Relaxed crystal structures

Sc16Ni3Pd5 (R3m), relaxed in r2SCAN:
{"group": "R3m", "cell": {"a": 8.783, "c": 20.954}, "sites": [["Sc", "3a", 0, 0, 0], ["Sc", "9b", 0.8376, 0.1624, 0.1343], ["Sc", "9b", 0.2091, 0.7909, 0.201], ["Sc", "9b", 0.7896, 0.2104, 0.7417], ["Sc", "9b", 0.4563, 0.5437, 0.3243], ["Sc", "9b", 0.54, 0.46, 0.6205], ["Pd", "3a", 0, 0, 0.184], ["Pd", "3a", 0, 0, 0.7589], ["Ni", "9b", 0.1374, 0.8626, 0.0726], ["Pd", "9b", 0.8885, 0.1115, 0.882]]}

Y3NiPd (R3), relaxed in r2SCAN:
{"group": "R3", "cell": {"a": 8.684, "c": 16.225}, "sites": [["Y", "3a", 0, 0, 0], ["Y", "3a", 0, 0, 0.1998], ["Y", "3a", 0, 0, 0.7874], ["Y", "9b", 0.1018, 0.4118, 0.0733], ["Y", "9b", 0.9068, 0.5875, 0.9259], ["Ni", "9b", 0.3108, 0.2522, 0.0985], ["Pd", "9b", 0.6899, 0.751, 0.8965]]}

Ca2Y7Pd6 (R3), relaxed in r2SCAN:
{"group": "R3", "cell": {"a": 8.817, "c": 16.473}, "sites": [["Ca", "3a", 0, 0, 0], ["Ca", "3a", 0, 0, 0.204], ["Y", "3a", 0, 0, 0.7949], ["Y", "9b", 0.0943, 0.415, 0.0716], ["Y", "9b", 0.905, 0.5848, 0.924], ["Pd", "9b", 0.3246, 0.2713, 0.0966], ["Pd", "9b", 0.687, 0.7383, 0.8972]]}

Y9Pd6H (R3), relaxed in r2SCAN:
{"group": "R3", "cell": {"a": 8.807, "c": 16.412}, "sites": [["Y", "3a", 0, 0, 0], ["Y", "3a", 0, 0, 0.2098], ["Y", "3a", 0, 0, 0.7896], ["Y", "9b", 0.1029, 0.4163, 0.0762], ["Y", "9b", 0.8967, 0.5788, 0.9283], ["Pd", "9b", 0.3079, 0.2523, 0.1027], ["Pd", "9b", 0.6877, 0.7427, 0.9033], ["H", "3a", 0, 0, 0.6481]]}

Er3NiPd (R3), relaxed in r2SCAN:
{"group": "R3", "cell": {"a": 8.521, "c": 15.98}, "sites": [["Er", "3a", 0, 0, 0], ["Er", "3a", 0, 0, 0.1984], ["Er", "3a", 0, 0, 0.7875], ["Er", "9b", 0.1009, 0.4128, 0.0732], ["Er", "9b", 0.9084, 0.5868, 0.9257], ["Ni", "9b", 0.3113, 0.2542, 0.0972], ["Pd", "9b", 0.6895, 0.7485, 0.8976]]}

Ca5Pd2As (I4/mcm), relaxed in r2SCAN:
{"group": "I4/mcm", "cell": {"a": 7.678, "c": 14.237}, "sites": [["Ca", "4c", 0, 0, 0], ["Ca", "16l", 0.1723, 0.6723, 0.1425], ["As", "4a", 0, 0, 0.25], ["Pd", "8h", 0.3768, 0.8768, 0]]}

Ca5Pd2Ga (I4/mcm), relaxed in r2SCAN:
{"group": "I4/mcm", "cell": {"a": 7.778, "c": 14.318}, "sites": [["Ca", "4c", 0, 0, 0], ["Ca", "16l", 0.1715, 0.6715, 0.1398], ["Ga", "4a", 0, 0, 0.25], ["Pd", "8h", 0.3761, 0.8761, 0]]}

Y7NiPd2 (Cmc21), relaxed in r2SCAN:
{"group": "Cmc2_1", "cell": {"a": 9.938, "b": 16.962, "c": 6.299}, "sites": [["Y", "4a", 0, 0.3298, 0.043], ["Y", "4a", 0, 0.1275, 0.2191], ["Y", "8b", 0.1832, 0.9342, 0.2331], ["Y", "4a", 0, 0.5393, 0.0431], ["Y", "8b", 0.8146, 0.7324, 0.0571], ["Ni", "4a", 0, 0.8095, 0.3114], ["Pd", "8b", 0.2147, 0.5934, 0.3074]]}

Y7NiPd2H (Cmc21), relaxed in r2SCAN:
{"group": "Cmc2_1", "cell": {"a": 9.905, "b": 16.907, "c": 6.356}, "sites": [["Y", "4a", 0, 0.3289, 0.0695], ["Y", "4a", 0, 0.124, 0.2231], ["Y", "8b", 0.179, 0.9352, 0.2338], ["Y", "4a", 0, 0.5419, 0.043], ["Y", "8b", 0.8194, 0.7301, 0.063], ["Ni", "4a", 0, 0.8092, 0.3291], ["Pd", "8b", 0.2118, 0.5928, 0.3247], ["H", "4a", 0, 0.3324, 0.4267]]}

Y7NiPd2 (Cmc21), relaxed in BEEF-vdW:
{"group": "Cmc2_1", "cell": {"a": 9.983, "b": 17.009, "c": 6.308}, "sites": [["Y", "4a", 0, 0.3274, 0.043], ["Y", "4a", 0, 0.1263, 0.2241], ["Y", "8b", 0.1813, 0.9337, 0.2331], ["Y", "4a", 0, 0.5377, 0.0144], ["Y", "8b", 0.816, 0.7326, 0.0452], ["Ni", "4a", 0, 0.8103, 0.3056], ["Pd", "8b", 0.2108, 0.5928, 0.2992]]}

Y3NiPd (R-3), relaxed in r2SCAN:
{"group": "R-3", "cell": {"a": 8.698, "c": 32.348}, "sites": [["Y", "3a", 0, 0, 0], ["Y", "3b", 0, 0, 0.5], ["Y", "6c", 0, 0, 0.1012], ["Y", "6c", 0, 0, 0.6049], ["Y", "18f", 0.9015, 0.5913, 0.0351], ["Y", "18f", 0.9042, 0.5853, 0.5391], ["Ni", "18f", 0.6911, 0.7514, 0.0504], ["Pd", "18f", 0.688, 0.7478, 0.5505]]}

Y3NiPd (C2/m), relaxed in r2SCAN:
{"group": "C2/m", "cell": {"a": 13.576, "b": 3.733, "c": 9.655, "beta": 104.61}, "sites": [["Y", "4i", 0.1264, 0, 0.9948], ["Y", "4i", 0.4104, 0, 0.3308], ["Y", "4i", 0.1437, 0, 0.3669], ["Ni", "4i", 0.5327, 0, 0.1419], ["Pd", "4i", 0.7469, 0, 0.2234]]}

Y3NiPd (Pnnm), relaxed in r2SCAN:
{"group": "Pnnm", "cell": {"a": 13.183, "b": 9.603, "c": 3.748}, "sites": [["Y", "4g", 0.141, 0.1843, 0], ["Y", "4g", 0.4078, 0.363, 0], ["Y", "4g", 0.1257, 0.5487, 0], ["Pd", "4g", 0.2553, 0.862, 0], ["Ni", "4g", 0.4689, 0.867, 0]]}

Y3NiPd (P2/m), relaxed in r2SCAN:
{"group": "P2/m", "cell": {"a": 13.2, "b": 3.749, "c": 9.619, "beta": 93.05}, "sites": [["Y", "2m", 0.1414, 0, 0.1956], ["Y", "2m", 0.4066, 0, 0.3555], ["Y", "2m", 0.1244, 0, 0.5596], ["Pd", "2m", 0.2549, 0, 0.8471], ["Ni", "2m", 0.4696, 0, 0.8644], ["Y", "2n", 0.3609, 0.5, 0.675], ["Y", "2n", 0.0928, 0.5, 0.8707], ["Y", "2n", 0.372, 0.5, 0.0377], ["Pd", "2n", 0.2448, 0.5, 0.3817], ["Ni", "2n", 0.0315, 0.5, 0.37]]}

Dy3NiPd (C2/m), relaxed in r2SCAN:
{"group": "C2/m", "cell": {"a": 13.489, "b": 3.701, "c": 9.551, "beta": 104.48}, "sites": [["Dy", "4i", 0.126, 0, 0.9945], ["Dy", "4i", 0.411, 0, 0.3312], ["Dy", "4i", 0.1434, 0, 0.3683], ["Ni", "4i", 0.5323, 0, 0.1432], ["Pd", "4i", 0.7477, 0, 0.2249]]}
